Relaxed structures: Pm-3m BaZrO3(110) on P213 ZrOS(110)

2 cells of BaZrO3(110) on 1 of ZrOS(110), with [1-10] along [001]; the film is strained by −3.8% and −3.8% in the plane and +2.6% along its normal. The learned potential PET-MAD placed the film on the substrate, for up to three pairs of terminations. DFT then relaxed up to 6 Å on each side of the interface, with the rest of the substrate held and the rest of the film rigid, and the same atoms of each slab alone.

The interface (14 Ba, 62 O, 20 S and 34 Zr atoms), relaxed in r2SCAN+rVV10:
130
Lattice="5.708 0 0 0 8.0724 0 0 0 56" pbc="T T F"
S 5.125 6.307 7.463
S 0.274 2.587 7.956
O 2.346 5.165 8.234
Zr 4.727 0.52 8.482
O 3.213 1.991 8.775
Zr 3.85 4.045 8.794
Zr 1.07 5.971 9.506
O 0.639 8.054 9.504
Zr 1.822 1.511 10.209
O 5.167 4.804 10.171
S 3.314 7.425 10.26
S 2.386 4.021 10.903
S 5.21 2.026 11.511
O 2.308 1.268 12.225
Zr 4.704 4.633 12.218
S 0.479 6.715 12.22
Zr 3.876 0 12.794
O 3.394 6.054 12.985
O 0.54 4.036 13.476
Zr 1.022 2.018 13.667
O 5.168 0.764 14.239
S 3.327 3.367 14.239
Zr 1.832 5.482 14.239
S 2.381 0 14.908
S 5.235 6.054 15.589
Zr 4.686 0.572 16.258
S 0.473 2.687 16.258
O 2.314 5.291 16.258
Zr 3.876 4.036 16.83
O 3.394 2.018 17.021
O 0.54 0 17.512
Zr 1.022 6.054 17.703
Zr 1.832 1.446 18.276
O 5.168 4.8 18.276
S 3.327 7.404 18.276
S 2.381 4.036 18.945
S 5.235 2.018 19.625
O 2.314 1.254 20.294
Zr 4.686 4.609 20.294
S 0.473 6.723 20.294
Zr 3.876 0 20.866
O 3.394 6.054 21.058
O 0.54 4.036 21.548
Zr 1.025 2.029 21.708
O 5.161 0.776 22.289
S 3.328 3.373 22.309
Zr 1.842 5.48 22.369
S 2.366 0.003 23.009
S 5.234 6.09 23.645
S 0.506 2.676 24.238
Zr 4.663 0.561 24.282
O 2.318 5.304 24.404
Zr 3.958 4.073 24.888
O 3.493 2.016 25.107
O 0.412 0.036 25.625
Zr 0.976 6.09 25.882
Zr 1.736 1.513 26.158
O 5.304 4.691 26.221
S 3.233 7.511 26.657
S 2.544 3.937 27.017
O 0.751 1.932 27.852
O 0.634 6.503 27.929
Ba 5.009 4.463 28.798
Ba 4.979 0.395 29.258
Zr 2.044 2.524 29.409
Zr 2.061 6.538 29.352
O 2.353 0.483 29.587
O 1.813 4.526 29.73
O 3.748 2.636 30.521
O 3.808 6.311 30.476
O 0.767 2.344 30.897
O 0.834 6.717 30.924
Zr 4.925 6.506 32.233
O 4.764 0.465 32.262
Zr 4.909 2.5 32.256
Ba 2.067 4.525 32.341
Ba 2.056 0.479 32.381
O 4.97 4.504 32.408
O 0.635 2.488 33.785
O 3.489 2.488 33.785
O 0.635 6.525 33.785
O 3.489 6.525 33.785
O 2.062 0.47 35.307
Ba 4.916 0.47 35.307
Zr 2.062 2.488 35.307
O 2.062 4.506 35.307
Ba 4.916 4.506 35.307
Zr 2.062 6.525 35.307
O 0.635 2.488 36.83
O 3.489 2.488 36.83
O 0.635 6.525 36.83
O 3.489 6.525 36.83
Ba 2.062 0.47 38.352
O 4.916 0.47 38.352
Zr 4.916 2.488 38.352
Ba 2.062 4.506 38.352
O 4.916 4.506 38.352
Zr 4.916 6.525 38.352
O 0.635 2.488 39.874
O 3.489 2.488 39.874
O 0.635 6.525 39.874
O 3.489 6.525 39.874
O 2.062 0.47 41.396
Ba 4.916 0.47 41.396
Zr 2.062 2.488 41.396
O 2.062 4.506 41.396
Ba 4.916 4.506 41.396
Zr 2.062 6.525 41.396
O 0.635 2.488 42.918
O 3.489 2.488 42.918
O 0.635 6.525 42.918
O 3.489 6.525 42.918
Ba 2.052 0.472 44.397
Ba 2.052 4.508 44.397
O 4.966 0.472 44.462
Zr 4.877 2.49 44.456
O 4.966 4.508 44.462
Zr 4.877 6.526 44.456
O 0.763 2.487 45.857
O 0.763 6.523 45.857
O 3.521 2.49 46.012
O 3.521 6.527 46.012
Ba 4.869 0.474 47.469
Zr 1.853 2.491 47.517
Ba 4.869 4.51 47.469
Zr 1.853 6.527 47.517
O 2.291 0.473 47.765
O 2.291 4.51 47.765
O 0.246 2.49 48.568
O 0.246 6.527 48.568

The strained slab of Pm-3m BaZrO3(110) alone (14 Ba, 42 O and 14 Zr atoms), relaxed in r2SCAN+rVV10:
70
Lattice="5.708 0 0 0 8.0724 0 0 0 33.6" pbc="T T F"
O 0.267 2.495 6.587
O 0.267 6.531 6.587
O 2.303 0.476 7.387
O 2.303 4.513 7.387
Zr 1.872 2.494 7.638
Zr 1.872 6.531 7.638
Ba 4.88 0.476 7.663
Ba 4.88 4.512 7.663
O 3.519 2.494 9.142
O 3.519 6.531 9.142
O 0.764 2.494 9.294
O 0.764 6.53 9.294
Ba 2.061 0.476 10.748
O 4.961 0.476 10.7
Zr 4.885 2.494 10.694
Ba 2.061 4.512 10.748
O 4.961 4.512 10.7
Zr 4.885 6.53 10.694
O 0.638 2.494 12.234
O 3.492 2.494 12.234
O 0.638 6.53 12.234
O 3.492 6.53 12.234
O 2.065 0.476 13.756
Ba 4.919 0.476 13.756
Zr 2.065 2.494 13.756
O 2.065 4.512 13.756
Ba 4.919 4.512 13.756
Zr 2.065 6.53 13.756
O 0.638 2.494 15.278
O 3.492 2.494 15.278
O 0.638 6.53 15.278
O 3.492 6.53 15.278
Ba 2.065 0.476 16.8
O 4.919 0.476 16.8
Zr 4.919 2.494 16.8
Ba 2.065 4.512 16.8
O 4.919 4.512 16.8
Zr 4.919 6.53 16.8
O 0.638 2.494 18.323
O 3.492 2.494 18.323
O 0.638 6.53 18.323
O 3.492 6.53 18.323
O 2.065 0.476 19.845
Ba 4.919 0.476 19.845
Zr 2.065 2.494 19.845
O 2.065 4.512 19.845
Ba 4.919 4.512 19.845
Zr 2.065 6.53 19.845
O 0.638 2.494 21.367
O 3.492 2.494 21.367
O 0.638 6.53 21.367
O 3.492 6.53 21.367
Ba 2.056 0.477 22.845
Ba 2.056 4.513 22.845
O 4.97 0.477 22.911
Zr 4.88 2.495 22.905
O 4.97 4.513 22.911
Zr 4.88 6.531 22.905
O 0.767 2.492 24.306
O 0.767 6.528 24.306
O 3.524 2.496 24.46
O 3.524 6.532 24.46
Ba 4.872 0.479 25.918
Ba 4.872 4.515 25.918
Zr 1.857 2.496 25.965
Zr 1.857 6.532 25.965
O 2.294 0.479 26.214
O 2.294 4.515 26.214
O 0.25 2.496 27.017
O 0.25 6.532 27.017
